Relaxed point defects in Sr3Sc2O5Te (P4/mmm)

Each is one defect in a periodic cell, named by the atoms that it adds and removes. Nearby atoms may have rearranged, and its site needn't be the most stable one. Unless it was free, the lattice is the bulk crystal's, which may come from another functional.

Te in place of one Sc atom (O40Sc15Sr24Te9, charge -1), relaxed in r2SCAN+rVV10:
88
Lattice="-8.2387 -8.2387 0 8.2387 -8.2387 0 0 -8.2387 11.0945" pbc="T T T"
Sr 1.967 -10.276 0
O -4.174 -4.381 0.023
O 4.012 -4.205 0.026
Sr -2.193 -14.22 0.089
O 0.091 -12.757 0.054
Sr -6.172 -10.26 0.064
O 4.655 -8.2 0.079
Sc -4.12 -8.165 1.926
Sc -0.028 -8.201 1.94
O -6.16 -8.118 1.945
Sc -0.059 -4.129 1.927
Sc -0.003 -12.354 1.983
Sc 4.095 -12.39 1.959
Sc -4.192 -12.306 1.987
O 0.005 -10.287 2.028
O 2.062 -8.233 2.014
Sc 4.136 -8.235 1.979
O -0.15 -2.095 2.007
O -2.107 -12.304 2.149
Te -0.161 -16.363 2.217
O 4.089 -10.308 2.221
O -4.203 -10.234 2.171
O -2.077 -8.246 2.226
O 0.013 -6.166 2.21
O 4.085 -6.144 2.234
O 2.041 -12.346 2.315
O -2.088 -4.17 2.266
O 1.993 -4.044 2.256
O -4.124 -6.177 2.392
O -0.109 -14.273 2.586
O 6.018 -8.188 2.719
Sr -2.096 -10.273 3.633
Sr -6.322 -10.163 3.642
Sr 2.034 -6.155 3.649
Sr 2.052 -10.283 3.651
Sr -2.063 -6.181 3.716
Sr 2.039 -14.41 3.764
Sr 6.122 -10.36 3.756
Sr -2.19 -14.294 3.853
Te 0.005 -8.254 5.435
Te -4.194 -12.278 5.496
Te -0.002 -20.57 5.553
Te 4.095 -16.493 5.552
Te 4.131 -12.381 5.612
Te -0.007 -12.341 5.555
Te 4.116 -8.259 5.579
Te 0.033 -16.512 5.93
Sr -6.138 -14.376 7.318
Sr -2.041 -14.419 7.41
Sr 6.2 -14.445 7.425
Sr 2.121 -10.359 7.352
Sr -2.105 -10.346 7.361
Sr -2.021 -18.588 7.488
Sr 2.082 -18.538 7.502
Sr 2.116 -14.461 7.469
O -6.089 -16.472 8.605
O -0.004 -10.377 8.621
O 0.065 -22.69 8.761
O 6.226 -16.546 8.759
O -4.092 -14.412 8.78
O 2.066 -20.594 8.857
O -2.049 -16.498 8.884
O 0.032 -14.42 8.906
O 4.167 -14.45 8.928
O -2.065 -12.393 8.898
O 2.081 -12.401 8.864
Sc 0.091 -8.304 8.881
O -2.039 -20.649 8.994
O -4.077 -18.554 8.961
O 4.119 -18.55 8.962
Sc -4.11 -16.461 9.039
Sc 0.007 -16.47 9.12
Sc 0.009 -12.357 9.057
Sc 0.03 -20.685 9.203
O 0.017 -18.582 9.177
O 2.117 -16.487 9.23
Sc 4.225 -16.495 9.248
Sc -4.128 -12.38 9.188
Sc 4.116 -12.37 9.162
O 0.4 -8.602 10.717
O -4.037 -16.364 11.036
Sr -6.307 -14.679 11.006
Sr -2.089 -14.386 10.988
Sr 1.922 -14.353 11.049
O 0.03 -12.385 11.045
Sr -1.706 -10.073 10.997
Sr -2.083 -18.317 11.052
O -0.21 -16.338 11.093

Sr in place of one O atom (O39Sc16Sr25Te8, charge +2), relaxed in r2SCAN+rVV10:
88
Lattice="-8.2387 -8.2387 0 8.2387 -8.2387 0 0 -8.2387 11.0945" pbc="T T T"
Sr -2.087 -13.91 0.003
Sr -2.044 -10.252 -0.001
Sr 2.383 -10.264 0.001
Sr 6.193 -8.968 0.001
O -4.044 -8.278 -0.001
O 0.005 -8.183 -0.001
O 4.073 -7.843 0
Sr -2.068 -6.611 -0.001
Sr 2.037 -6.217 -0.001
O -4.157 -4.446 0
Sr -2.019 -3.359 0
O -0.207 -2.027 1.729
O 4.304 -10.272 1.824
Sc 0.057 -16.346 1.971
Sc 4.099 -12.459 2.023
Sc -4.155 -12.273 1.981
Sc 0.046 -12.276 1.97
Sc -4.145 -8.269 1.97
Sc 0.042 -8.256 1.983
Sc 4.097 -8.078 2.017
Sc 0.058 -4.225 2.019
O -2.052 -12.313 2.094
O -2.046 -8.22 2.126
O 2.1 -12.281 2.222
O -6.202 -8.294 2.206
O 2.099 -8.263 2.209
O 6.193 -8.036 2.203
O -2.04 -4.268 2.218
O 0.085 -14.332 2.253
O 0.004 -10.268 2.323
O -4.169 -6.234 2.32
O 0.084 -6.221 2.344
O 4.069 -6.068 2.325
O 2.038 -4.004 2.279
O -4.094 -10.27 2.368
Sr 6.198 -10.264 3.537
Sr 2.062 -14.408 3.745
Sr -2.032 -14.306 3.698
Sr -2.045 -10.266 3.746
Sr 2.08 -10.269 3.703
Sr -2.05 -6.244 3.724
Sr -6.152 -10.255 3.756
Sr 2.078 -6.144 3.78
Te 4.149 -12.301 5.44
Te 4.149 -8.239 5.445
Te 0.001 -20.541 5.481
Te 0 -16.482 5.49
Te 0.002 -12.302 5.62
Te 0.004 -8.242 5.608
Te 4.147 -16.478 5.654
Te -4.09 -12.305 5.659
Sr -2.044 -18.507 7.346
Sr -6.177 -14.407 7.347
Sr 2.078 -14.386 7.31
Sr 2.086 -10.256 7.338
Sr 2.083 -18.508 7.392
Sr -2.049 -14.481 7.369
Sr 6.205 -14.31 7.393
Sr -2.043 -10.262 7.55
O -4.094 -18.509 8.724
O 0.083 -14.461 8.749
O 0.085 -22.575 8.844
O 0.004 -18.508 8.769
O -4.171 -14.471 8.777
O 4.068 -14.307 8.764
O 2.038 -12.244 8.813
O 2.099 -20.525 8.874
O -6.201 -16.532 8.894
O 2.098 -16.502 8.886
O 6.192 -16.282 8.886
O -2.041 -12.505 8.875
O -2.053 -20.556 8.997
O -2.046 -16.459 8.967
Sc 0.043 -20.517 9.12
Sc -4.144 -16.507 9.123
Sc 0.043 -16.495 9.11
Sc 4.098 -16.316 9.076
Sc -4.138 -12.455 9.071
Sc 0.057 -12.465 9.074
Sc 4.084 -12.274 9.109
Sc 0.055 -8.112 9.121
O 4.297 -18.512 9.261
O -0.206 -10.268 9.357
Sr 2.053 -22.521 11.079
O -4.174 -20.517 11.092
O 0.038 -20.547 11.092
O 0.115 -12.719 11.093
Sr 1.823 -10.371 11.09

Sr in place of one O atom (O39Sc16Sr25Te8, charge +4), loosely relaxed in r2SCAN+rVV10:
88
Lattice="-8.2387 -8.2387 0 8.2387 -8.2387 0 0 -8.2387 11.0945" pbc="T T T"
Sr 2.001 -14.265 0.008
Sr -2.292 -13.772 -0.001
O 0.003 -12.131 0.002
Sr 1.927 -10.233 0.001
Sr -2.09 -10.141 0
Sr 7.141 -8.239 -0.001
Sr -2.091 -6.337 -0.001
Sr 1.928 -6.246 0.001
O 0.004 -4.348 0.001
Sr -2.292 -2.706 0
Sr 2.002 -2.212 0.005
O -0.07 -14.611 1.72
O -0.069 -1.871 1.718
O 2.109 -8.241 1.947
Sc 4.208 -8.241 1.901
Sc 4.071 -12.457 1.984
Sc -4.166 -12.264 1.981
Sc -0.009 -12.346 1.951
Sc -4.145 -8.24 1.981
Sc -0.001 -8.24 1.961
Sc -0.009 -4.136 1.951
O 4.117 -10.353 2.059
O 4.117 -6.129 2.057
O 2.026 -12.465 2.211
O -2.066 -12.351 2.163
O -2.056 -8.24 2.173
O -2.066 -4.13 2.162
O 2.028 -4.016 2.213
O -4.103 -10.263 2.342
O 0.043 -10.301 2.253
O -4.104 -6.218 2.346
O 0.043 -6.18 2.255
O -6.185 -8.242 2.383
O 6.225 -8.241 2.406
Sc 0.074 -16.48 2.589
Sr 2.103 -10.299 3.617
Sr 2.105 -6.183 3.618
Sr -2.157 -14.351 3.674
Sr 6.082 -10.371 3.675
Sr -2.038 -10.28 3.71
Sr -2.038 -6.201 3.711
Sr 2.174 -14.379 3.821
Sr -6.061 -10.342 3.821
Te 4.135 -8.243 5.43
Te 0.03 -16.479 5.49
Te -8.222 -12.358 5.549
Te -4.099 -12.357 5.545
Te 0.015 -12.356 5.547
Te 4.137 -12.358 5.545
Te 0.03 -8.24 5.608
Te 4.129 -16.479 5.657
Sr -6.053 -14.376 7.263
Sr 2.183 -10.338 7.26
Sr -2.033 -18.519 7.38
Sr -2.034 -14.434 7.382
Sr 6.077 -14.35 7.412
Sr -2.162 -10.365 7.413
Sr 2.103 -18.537 7.474
Sr 2.101 -14.417 7.475
Sc 0.08 -8.237 8.516
O -4.098 -18.5 8.741
O -6.177 -16.476 8.683
O 6.224 -16.477 8.681
O -4.098 -14.453 8.747
O 0.043 -18.54 8.843
O 0.043 -14.413 8.843
O 2.026 -20.707 8.877
O -2.063 -20.596 8.928
O -2.054 -16.477 8.914
O -2.063 -12.358 8.929
O 2.025 -12.245 8.877
O 4.113 -18.589 9.031
O 4.113 -14.364 9.031
Sc -0.007 -20.582 9.147
Sc -4.141 -16.477 9.105
Sc 0 -16.476 9.132
O 2.108 -16.477 9.143
Sc -4.167 -12.454 9.11
Sc -0.008 -12.371 9.148
Sc 4.071 -12.26 9.108
Sc 4.208 -16.477 9.189
O -0.067 -22.861 9.411
O -0.067 -10.091 9.409
O -4.118 -20.31 11.092
O -4.161 -16.479 11.091
O -0.113 -16.477 11.093
O 4.749 -16.479 11.093
O -4.119 -12.644 11.093

Sr in place of one O atom (O39Sc16Sr25Te8, charge -2), loosely relaxed in r2SCAN+rVV10:
88
Lattice="-8.2387 -8.2387 0 8.2387 -8.2387 0 0 -8.2387 11.0945" pbc="T T T"
O -4.026 -12.153 0.009
O 0.134 -12.209 0.045
O -0.08 -8.307 0.001
O -4.119 -8.041 0.019
O -4.476 -4.527 0.027
O -0.107 -4.1 0.017
Sr -2.69 -3.007 0.005
Sr 2.001 -2.249 0.013
Sr -2.301 -14.106 0.113
Sr 1.979 -14.488 0.282
Sc 4.219 -8.24 1.911
Sc -4.114 -12.279 1.991
Sc 0.038 -12.315 2.015
Sc -4.109 -8.22 1.994
Sc 0.029 -8.245 1.993
O 2.117 -8.193 2.006
Sc -0.047 -4.075 1.986
Sc 0.172 -16.375 2.115
Sc 4.007 -12.484 2.054
O 4.091 -10.344 2.053
O 0.032 -6.169 2.096
O 2.066 -4.092 2.084
O 0.085 -1.989 2.145
O -2.034 -12.318 2.187
O -2.042 -8.198 2.182
O 4.178 -6.123 2.164
O -2.116 -4.178 2.195
O 0.1 -14.329 2.34
O -4.117 -10.253 2.3
O 0.046 -10.265 2.261
O 6.272 -8.156 2.266
O 2.034 -12.353 2.442
O -6.09 -8.158 2.476
O -4.127 -6.223 2.471
Sr 6.19 -10.275 3.542
Sr 2.105 -6.157 3.558
Sr -2.009 -14.394 3.691
Sr -6.168 -10.273 3.721
Sr -2.034 -10.259 3.703
Sr 2.118 -10.243 3.664
Sr -2.026 -6.175 3.693
Sr 2.077 -14.387 3.91
Te 0.05 -8.215 5.349
Te -0.014 -4.043 5.348
Te 4.193 -8.25 5.402
Te -4.084 -12.327 5.467
Te 4.104 -12.301 5.61
Te 0.041 -16.464 5.706
Te 4.138 -16.502 5.67
Te -0.01 -12.299 5.664
Sr -6.091 -14.394 7.141
Sr 6.088 -14.368 7.325
Sr -2.029 -18.539 7.402
Sr 2.077 -18.547 7.447
Sr -2.005 -14.415 7.405
Sr 2.014 -10.217 7.43
Sr 2.059 -14.388 7.531
Sr -2.051 -10.283 7.553
O -8.213 -14.307 8.172
O -4.066 -14.47 8.61
O 2.019 -20.634 8.688
O -6.122 -16.351 8.662
O 6.24 -16.392 8.726
O -4.122 -18.486 8.828
O 0.022 -18.572 8.936
O -2.049 -16.485 8.95
O 4.093 -14.36 8.94
O -2.124 -12.42 8.914
O -2.052 -20.577 8.962
O 0.023 -14.413 9.012
O 2.039 -12.308 9.007
O 0.054 -10.189 8.985
Sc 0.105 -7.903 8.995
Sc 0.029 -20.77 9.12
O 4.05 -18.606 9.079
Sc 0.018 -16.511 9.103
O 2.095 -16.473 9.068
Sc -4.153 -16.434 9.132
Sc -4.252 -12.531 9.1
Sc -0.062 -12.275 9.148
Sc 4.102 -12.292 9.129
Sc 4.204 -16.47 9.158
Sr -1.924 -18.599 10.979
Sr 1.912 -18.553 11.021
Sr 6.971 -17.322 11.042
O 4.498 -16.292 11.08
Sr -1.948 -14.699 11.084
Sr 1.913 -14.435 11.082

Sr in place of one O atom (O39Sc16Sr25Te8, charge -4), relaxed in r2SCAN+rVV10:
88
Lattice="-8.2387 -8.2387 0 8.2387 -8.2387 0 0 -8.2387 11.0945" pbc="T T T"
O 0.062 -12.489 0
O -4.065 -11.91 0.004
Sr -1.949 -10.155 0.017
Sr 2.072 -10.128 0.001
O 0.041 -8.223 0.005
Sr -1.944 -6.314 0.01
O -4.121 -4.556 0.005
O 0.02 -4.012 0.003
Sr -2.378 -2.743 0.009
Sr 1.846 -2.026 0.026
Sc -4.083 -8.238 1.942
Sc -0.008 -16.476 2.013
Sc 4.081 -12.502 1.982
Sc 0.045 -12.409 1.984
Sc -4.141 -12.218 1.975
O -6.138 -8.243 1.964
Sc 0.055 -8.237 2.03
Sc 4.161 -8.24 1.984
O 4.131 -6.078 2.044
Sc 0.031 -4.079 1.989
O 4.125 -10.4 2.053
O 0.062 -10.317 2.132
O -2.035 -12.295 2.16
O -2.002 -8.241 2.211
O 2.062 -8.238 2.24
O 0.059 -6.162 2.152
O -2.05 -4.189 2.161
O 2.081 -4.05 2.228
O 2.077 -12.422 2.289
O -4.069 -10.22 2.421
O -4.075 -6.26 2.428
O 0.069 -2.087 2.447
O 0.068 -14.396 2.462
O 6.172 -8.24 2.508
Sr 2.122 -10.318 3.631
Sr 2.125 -6.153 3.619
Sr -2.058 -14.374 3.654
Sr -1.993 -10.286 3.703
Sr 6.18 -10.344 3.651
Sr -6.166 -10.228 3.746
Sr -1.999 -6.194 3.705
Sr 2.072 -14.491 3.757
Te 0.054 -8.243 5.396
Te -8.217 -12.354 5.535
Te -4.107 -12.351 5.54
Te 0.02 -12.356 5.544
Te 4.155 -8.242 5.481
Te 4.146 -16.477 5.623
Te 4.134 -12.361 5.553
Te 0.061 -16.482 5.682
Sr -6.179 -14.483 7.329
Sr 2.069 -10.24 7.338
Sr -1.994 -18.526 7.391
Sr -2.006 -14.428 7.39
Sr 6.167 -14.376 7.436
Sr -2.085 -10.341 7.438
Sr 2.103 -18.556 7.468
Sr 2.103 -14.382 7.477
O 0.052 -22.635 8.624
O 6.155 -16.476 8.584
O 0.049 -10.326 8.594
O -4.075 -18.464 8.656
O -4.09 -14.492 8.661
O 2.066 -20.667 8.809
O 2.05 -16.467 8.845
O -2.045 -20.545 8.926
O -2.001 -16.476 8.862
O 0.039 -14.391 8.945
O -2.064 -12.412 8.933
O 2.069 -12.283 8.87
O 0.05 -18.554 8.966
Sc 0.034 -20.648 9.109
O 4.089 -18.638 9.068
O -6.144 -16.483 9.147
Sc -4.092 -16.48 9.125
Sc 0.038 -16.471 9.086
Sc 4.126 -16.474 9.103
O 4.103 -14.311 9.069
Sc -4.168 -12.499 9.125
Sc 0.017 -12.303 9.108
Sc 4.087 -12.215 9.128
Sc -0.015 -8.251 9.075
Sr 1.864 -22.74 11.084
Sr -2.344 -21.989 11.089
O -3.783 -16.467 11.085
O 3.684 -16.476 11.093
Sr 6.241 -16.492 11.074
Sr 2.079 -14.574 11.093

Sr in place of one O atom (O39Sc16Sr25Te8, charge +3, atomic moments summing to 0.4 μB), relaxed in r2SCAN+rVV10:
88
Lattice="-8.2387 -8.2387 0 8.2387 -8.2387 0 0 -8.2387 11.0945" pbc="T T T"
Sr -2.121 -13.879 0
Sr 2.377 -10.285 0.002
Sr -2.071 -10.247 0.002
Sr 6.294 -8.908 0
O -4.012 -8.305 -0.001
O 0.001 -8.166 0
O 4.116 -7.852 0
Sr -2.077 -6.587 -0.001
O -4.177 -4.461 -0.001
Sr -2.047 -3.317 0
O -0.235 -1.992 1.699
O 4.298 -10.279 1.819
Sc 4.095 -12.466 2.012
Sc -4.157 -12.267 1.98
Sc 0.042 -12.27 1.967
Sc -4.136 -8.273 1.969
Sc 0.043 -8.251 1.969
Sc 4.102 -8.09 2.006
Sc 0.048 -4.233 2.008
O -2.05 -12.318 2.094
O -2.039 -8.218 2.147
Sc 0.048 -16.387 2.212
O 0.096 -14.361 2.171
O 2.096 -12.285 2.222
O -6.205 -8.323 2.155
O 2.1 -8.257 2.208
O 6.196 -8.032 2.218
O -2.045 -4.267 2.212
O 0.011 -10.261 2.342
O -4.169 -6.239 2.315
O 4.066 -6.065 2.299
O 2.033 -3.993 2.255
O -4.077 -10.272 2.377
O 0.082 -6.22 2.368
Sr 6.153 -10.305 3.546
Sr 2.086 -14.373 3.742
Sr -2.067 -14.279 3.697
Sr 2.083 -10.267 3.696
Sr -2.048 -6.246 3.73
Sr -6.101 -10.291 3.779
Sr -2.035 -10.262 3.753
Sr 2.084 -6.149 3.773
Te 0.003 -16.477 5.356
Te 4.15 -12.316 5.445
Te 4.15 -8.226 5.447
Te -8.233 -12.314 5.494
Te 0.007 -12.316 5.609
Te 4.151 -16.465 5.653
Te -4.091 -12.319 5.655
Te 0.008 -8.233 5.745
Sr -2.035 -18.5 7.339
Sr -6.153 -14.371 7.349
Sr 2.082 -14.39 7.316
Sr 2.138 -10.293 7.313
Sr 2.084 -18.504 7.398
Sr -2.048 -14.484 7.361
Sr 6.168 -14.281 7.394
Sr -2.089 -10.305 7.542
O -4.079 -18.509 8.714
O 0.009 -18.501 8.749
O 0.08 -14.46 8.724
O -4.171 -14.476 8.781
O 4.063 -14.304 8.792
O 2.031 -12.233 8.838
O 0.094 -22.602 8.923
O 2.094 -20.528 8.872
O -6.207 -16.561 8.943
O -2.04 -16.456 8.946
O 2.099 -16.496 8.886
O 6.194 -16.275 8.872
O -2.047 -12.506 8.881
Sc 0.045 -8.15 8.882
O -2.052 -20.558 8.997
Sc 0.039 -20.509 9.123
Sc -4.136 -16.511 9.124
Sc 0.042 -16.491 9.125
Sc 4.102 -16.328 9.087
Sc -4.144 -12.464 9.081
Sc 0.046 -12.473 9.085
Sc 4.081 -12.266 9.111
O 4.292 -18.518 9.269
O -0.235 -10.233 9.389
Sr 2.016 -22.535 11.082
O -4.155 -20.493 11.093
O 0.038 -20.515 11.092
Sr 2.061 -14.449 11.092
O 0.083 -12.73 11.093
Sr 1.827 -10.356 11.09

Sr in place of one O atom (O39Sc16Sr25Te8, charge +1, atomic moments summing to 0.7 μB), loosely relaxed in r2SCAN+rVV10:
88
Lattice="-8.2387 -8.2387 0 8.2387 -8.2387 0 0 -8.2387 11.0945" pbc="T T T"
Sr 2.038 -14.161 0.009
Sr -2.091 -13.933 0.008
O -0.018 -12.268 0.001
O -4.144 -12.229 0.001
Sr 2.396 -10.297 0.004
O -4.138 -4.422 0.003
Sr -1.935 -3.456 0.019
O -0.165 -2.03 1.764
Sc 0.055 -16.358 1.908
O 4.289 -10.245 1.857
Sc 4.132 -12.439 2.031
Sc -4.154 -12.272 1.992
Sc 0.028 -12.263 1.978
Sc -4.158 -8.277 1.965
Sc 0.029 -8.258 1.985
Sc 4.094 -8.076 2.015
Sc 0.069 -4.234 2.03
O -2.058 -12.31 2.126
O 2.088 -12.271 2.148
O -2.055 -8.229 2.139
O 0.078 -14.331 2.206
O -6.204 -8.279 2.222
O 2.091 -8.256 2.193
O 6.202 -8.042 2.167
O -0.001 -10.263 2.35
O -4.158 -6.241 2.289
O 4.086 -6.066 2.329
O -2.022 -4.263 2.26
O 2.063 -4.008 2.308
O -4.1 -10.27 2.397
O 0.078 -6.236 2.355
Sr 6.222 -10.261 3.528
Sr 2.056 -14.408 3.707
Sr -2.017 -14.326 3.687
Sr 2.089 -10.269 3.682
Sr -6.184 -10.245 3.75
Sr -2.052 -6.248 3.725
Sr -2.052 -10.262 3.762
Sr 2.077 -6.143 3.779
Te 4.14 -12.306 5.424
Te 4.144 -8.233 5.434
Te 0.015 -20.542 5.511
Te 0.005 -16.472 5.51
Te 0.014 -12.3 5.591
Te 0.011 -8.233 5.595
Te 4.14 -16.469 5.657
Te -4.094 -12.308 5.662
Sr -2.047 -18.502 7.33
Sr 2.069 -14.376 7.312
Sr 2.065 -10.25 7.333
Sr 2.096 -18.506 7.417
Sr -2.054 -14.477 7.371
Sr -6.18 -14.399 7.387
Sr 6.218 -14.319 7.404
Sr -2.027 -10.259 7.565
O -4.097 -18.507 8.693
O -0.001 -18.501 8.748
O 0.072 -14.468 8.745
O -4.157 -14.475 8.805
O 4.076 -14.297 8.758
O 2.059 -12.233 8.804
O 0.078 -22.568 8.879
O 2.086 -20.511 8.947
O -6.202 -16.526 8.861
O 2.085 -16.483 8.898
O 6.197 -16.278 8.908
O -2.034 -12.493 8.854
O -2.058 -20.547 8.973
O -2.057 -16.464 8.95
Sc 0.029 -20.502 9.121
Sc -4.158 -16.513 9.123
Sc 0.029 -16.494 9.104
Sc 4.092 -16.31 9.062
Sc 0.06 -12.463 9.061
Sc -4.108 -12.435 9.081
Sc 4.085 -12.27 9.104
O 4.268 -18.48 9.216
Sc 0.057 -8.113 9.178
O -0.18 -10.257 9.343
Sr -2.083 -18.516 11.092
Sr 6.109 -17.293 11.074
O -4.009 -16.596 11.091
O -0.019 -16.419 11.093
O 4.059 -16.083 11.089
Sr -2.108 -14.885 11.089
Sr 2.004 -14.497 11.08
O 0.204 -12.72 11.092
Sr 1.835 -10.439 11.08

Sr in place of one O atom (O39Sc16Sr25Te8, charge -1, atomic moments summing to 0.5 μB), loosely relaxed in r2SCAN+rVV10:
88
Lattice="-8.2387 -8.2387 0 8.2387 -8.2387 0 0 -8.2387 11.0945" pbc="T T T"
O 3.722 -12.751 0.008
O 0.197 -12.316 0.006
O 4.565 -8.198 0.001
O -4.134 -8.081 0.006
Sr 1.901 -6.163 0.002
O -0.098 -3.936 -0.001
Sr 2.099 -2.254 0.013
Sr 2.006 -14.513 0.212
Sc 4.225 -8.254 1.923
Sc 3.986 -12.488 2.04
Sc -4.106 -12.298 1.973
Sc 0.037 -12.344 1.99
Sc -4.12 -8.223 1.993
Sc 0.018 -8.241 1.98
O 2.109 -8.207 1.984
O 0.03 -6.153 2.037
Sc -0.058 -4.04 1.958
O 4.065 -10.357 2.072
O 4.163 -6.137 2.093
O 2.06 -4.084 2.066
Sc 0.117 -16.33 2.152
O -2.03 -12.314 2.153
O 0.046 -10.282 2.216
O -2.045 -8.205 2.168
O -2.13 -4.178 2.17
O 0.061 -1.975 2.21
O -4.113 -10.26 2.266
O 6.256 -8.18 2.339
O -6.107 -8.151 2.407
O -4.133 -6.223 2.433
O 0.082 -14.32 2.451
O 2.025 -12.362 2.458
Sr 2.094 -6.152 3.545
Sr 6.171 -10.3 3.579
Sr -2.047 -14.372 3.698
Sr -6.176 -10.264 3.701
Sr -2.034 -10.27 3.697
Sr 2.101 -10.255 3.672
Sr -2.034 -6.166 3.68
Sr 2.086 -14.391 3.915
Te 0.041 -8.207 5.372
Te 4.165 -8.245 5.409
Te -0.011 -4.057 5.401
Te -4.106 -12.324 5.45
Te 4.126 -12.323 5.631
Te 4.163 -16.483 5.658
Te 0.039 -16.449 5.696
Te -0.012 -12.303 5.675
Sr -6.154 -14.389 7.183
Sr -2.037 -18.51 7.394
Sr 2.102 -18.494 7.416
Sr -2.033 -14.401 7.408
Sr 6.18 -14.376 7.378
Sr 2.058 -10.266 7.387
Sr -2.069 -10.288 7.526
Sr 2.088 -14.389 7.553
O 0.047 -22.553 8.556
O 2.022 -20.585 8.608
O -6.109 -16.406 8.611
O -4.114 -14.462 8.629
O -4.108 -18.492 8.838
O 6.259 -16.405 8.769
O 0.034 -18.529 8.893
O -2.054 -16.456 8.939
O -2.14 -12.419 8.929
O 0.056 -10.202 8.883
O -2.03 -20.547 8.965
O 4.054 -18.6 9.037
O 0.023 -14.391 9.047
O 4.154 -14.374 8.996
O 2.054 -12.32 9.022
Sc 0.144 -8.055 8.973
Sc 0.055 -20.614 9.111
Sc 0.014 -16.479 9.112
Sc -4.15 -16.44 9.109
O 2.106 -16.446 9.097
Sc -4.275 -12.51 9.076
Sc -0.064 -12.268 9.135
Sc 4.124 -12.296 9.117
Sc 4.225 -16.492 9.174
Sr -2.018 -18.563 11.035
O -4.017 -20.379 11.093
Sr 1.92 -18.467 11.082
Sr 7.049 -17.431 11.093
O -0.097 -16.565 11.092
Sr -1.982 -14.691 11.088
Sr 5.94 -14.174 11.081
Sr -2.759 -11.213 11.092

Sr in place of one O atom (O39Sc16Sr25Te8, charge -3, atomic moments summing to 0.8 μB), relaxed in r2SCAN+rVV10:
88
Lattice="-8.2387 -8.2387 0 8.2387 -8.2387 0 0 -8.2387 11.0945" pbc="T T T"
O -4.076 -11.928 0.002
Sr -1.96 -10.15 0.007
O 0.078 -8.228 0
O -4.118 -4.544 0.002
O 0.015 -4.041 0.001
Sr -2.363 -2.75 0.009
Sr 1.881 -2.085 0.028
Sc -0.008 -16.469 1.925
Sc 4.084 -12.494 1.982
Sc 0.036 -12.402 1.986
Sc -4.141 -12.225 1.979
O 4.111 -10.393 2.037
O -6.153 -8.241 2.043
Sc -4.095 -8.237 1.96
Sc 0.06 -8.237 2.015
Sc 4.124 -8.24 1.983
O 4.115 -6.084 2.03
Sc 0.024 -4.084 1.989
O -2.04 -12.303 2.161
O 0.058 -10.314 2.152
O -1.999 -8.241 2.196
O 0.056 -6.165 2.165
O -2.051 -4.179 2.163
O 2.078 -4.047 2.214
O 2.074 -12.425 2.262
O 2.063 -8.238 2.314
O 0.063 -14.399 2.441
O -4.076 -10.225 2.416
O -4.078 -6.253 2.422
O 0.064 -2.081 2.418
O 6.164 -8.238 2.479
Sr -2.059 -14.388 3.65
Sr 2.114 -10.332 3.645
Sr 6.182 -10.327 3.646
Sr 2.117 -6.141 3.635
Sr 2.064 -14.483 3.749
Sr -1.998 -10.286 3.703
Sr -6.178 -10.234 3.74
Sr -2.002 -6.193 3.703
Te 0.038 -8.243 5.427
Te -8.214 -12.352 5.542
Te -4.097 -12.357 5.541
Te 0.025 -12.358 5.548
Te 4.151 -8.242 5.484
Te 4.146 -16.477 5.614
Te 4.146 -12.355 5.55
Te 0.04 -16.481 5.665
Sr -6.18 -14.483 7.345
Sr 2.116 -18.568 7.449
Sr -1.996 -18.525 7.391
Sr -2.004 -14.429 7.392
Sr 6.185 -14.39 7.442
Sr -2.066 -10.329 7.441
Sr 2.069 -10.241 7.351
Sr 2.115 -14.377 7.458
O 6.163 -16.477 8.612
O 0.059 -10.321 8.635
O 0.06 -22.64 8.67
O -4.073 -18.465 8.67
O -4.086 -14.492 8.675
O 2.073 -20.666 8.834
O 2.057 -16.473 8.78
O -2.041 -20.543 8.928
O 0.059 -18.549 8.941
O -1.999 -16.475 8.897
O 0.051 -14.399 8.928
O -2.055 -12.414 8.933
O 2.076 -12.288 8.883
O -6.156 -16.479 9.047
Sc 0.035 -20.637 9.106
O 4.103 -18.637 9.068
Sc -4.095 -16.48 9.128
Sc 0.057 -16.473 9.081
Sc 4.121 -16.476 9.094
O 4.115 -14.316 9.071
Sc -4.153 -12.492 9.116
Sc 0.023 -12.313 9.106
Sc 4.096 -12.223 9.12
Sc -0.006 -8.254 9.166
Sr 1.892 -22.669 11.076
Sr -2.335 -21.98 11.087
O 0.049 -20.692 11.093
Sr 2.086 -18.415 11.087
O -3.839 -16.471 11.093
O 3.656 -16.477 11.09
Sr 6.208 -16.49 11.089
Sr -1.953 -14.561 11.093
Sr 2.093 -14.529 11.087
